Relaxed point defects in Ta4AlC3 (P63/mmc)

Each is one defect in a periodic cell, named by the atoms that it adds and removes. Nearby atoms may have rearranged, and its site needn't be the most stable one. Unless it was free, the lattice is the bulk crystal's, which may come from another functional.

One interstitial Cl atom (Al14C42ClTa56), relaxed in r2SCAN with the lattice free:
113
Lattice="6.2622 5.4232 0 1.5655 -8.1348 0 0 0 -24.3204" pbc="T T T"
Ta 1.569 -6.326 -23.046
Ta 3.132 -3.617 -23.03
Ta 6.26 -3.616 -23.046
Ta 1.568 -0.909 -23.046
Ta 4.706 -0.911 -23.033
Ta 3.123 1.802 -23.033
Ta 6.264 1.816 -23.033
C 1.579 -4.524 -21.762
C 4.694 -4.508 -21.762
C 3.123 -1.818 -21.762
C 6.262 -1.813 -21.763
C 1.564 0.906 -21.763
C 4.698 0.903 -21.779
C 6.268 3.615 -21.763
Ta 0.001 -0.001 -20.649
Ta 3.141 -0.001 -20.586
Ta 6.258 0.006 -20.586
Ta 4.694 2.702 -20.586
Ta 3.148 -5.413 -20.539
Ta 1.568 -2.732 -20.539
Ta 4.68 -2.705 -20.539
Al 1.483 -5.731 -18.246
Al 5.787 -3.988 -18.246
Al 3.132 -3.617 -18.246
Al 2.126 -1.132 -18.246
Al 4.89 -0.853 -18.246
Cl 0.001 -0.001 -18.246
Al 3.081 1.613 -18.246
Al 6.121 1.947 -18.246
Ta 3.148 -5.413 -15.954
Ta 1.568 -2.732 -15.954
Ta 4.68 -2.705 -15.954
Ta 3.141 -0.001 -15.907
Ta 6.258 0.006 -15.907
Ta 4.694 2.702 -15.907
Ta 0.001 -0.001 -15.843
C 1.579 -4.524 -14.73
C 4.694 -4.508 -14.73
C 3.123 -1.818 -14.73
C 6.262 -1.813 -14.729
C 1.564 0.906 -14.729
C 4.698 0.903 -14.714
C 6.268 3.615 -14.729
Ta 3.132 -3.617 -13.462
Ta 4.706 -0.911 -13.459
Ta 3.123 1.802 -13.459
Ta 6.264 1.816 -13.459
Ta 1.569 -6.326 -13.446
Ta 6.26 -3.616 -13.446
Ta 1.568 -0.909 -13.446
C 3.133 -5.423 -12.117
C 1.568 -2.715 -12.117
C 4.696 -2.713 -12.117
C 0.001 -0.001 -12.112
C 3.133 0 -12.117
C 6.262 -0.001 -12.117
C 4.698 2.709 -12.117
Ta 1.567 -4.521 -10.789
Ta 4.698 -4.521 -10.789
Ta 3.132 -1.809 -10.789
Ta 6.264 -1.812 -10.785
Ta 1.564 0.904 -10.785
Ta 4.698 0.903 -10.79
Ta 6.266 3.616 -10.785
C 1.566 -6.326 -9.514
C 3.132 -3.617 -9.516
C 6.261 -3.619 -9.514
C 1.57 -0.906 -9.514
C 4.698 -0.905 -9.515
C 3.133 1.806 -9.515
C 6.263 1.806 -9.515
Ta 3.132 -5.424 -8.317
Ta 1.567 -2.713 -8.317
Ta 4.698 -2.713 -8.317
Ta 0.001 -0.001 -8.319
Ta 3.131 -0.002 -8.318
Ta 6.264 -0.002 -8.318
Ta 4.698 2.711 -8.318
Al 1.567 -4.52 -6.086
Al 4.697 -4.52 -6.086
Al 3.132 -1.81 -6.086
Al 6.264 -1.81 -6.086
Al 1.566 0.902 -6.086
Al 4.698 0.903 -6.086
Al 6.263 3.615 -6.086
Ta 3.132 -5.424 -3.855
Ta 1.567 -2.713 -3.855
Ta 4.698 -2.713 -3.855
Ta 0.001 -0.001 -3.853
Ta 3.131 -0.002 -3.854
Ta 6.264 -0.002 -3.854
Ta 4.698 2.711 -3.854
C 1.566 -6.326 -2.658
C 3.132 -3.617 -2.656
C 6.261 -3.619 -2.658
C 1.57 -0.906 -2.658
C 4.698 -0.905 -2.657
C 3.133 1.806 -2.657
C 6.263 1.806 -2.657
Ta 1.567 -4.521 -1.383
Ta 4.698 -4.521 -1.383
Ta 3.132 -1.809 -1.383
Ta 6.264 -1.812 -1.387
Ta 1.564 0.904 -1.387
Ta 4.698 0.903 -1.382
Ta 6.266 3.616 -1.387
C 3.133 -5.423 -0.055
C 1.568 -2.715 -0.055
C 4.696 -2.713 -0.055
C 0.001 -0.001 -0.06
C 3.133 0 -0.055
C 6.262 -0.001 -0.055
C 4.698 2.709 -0.055
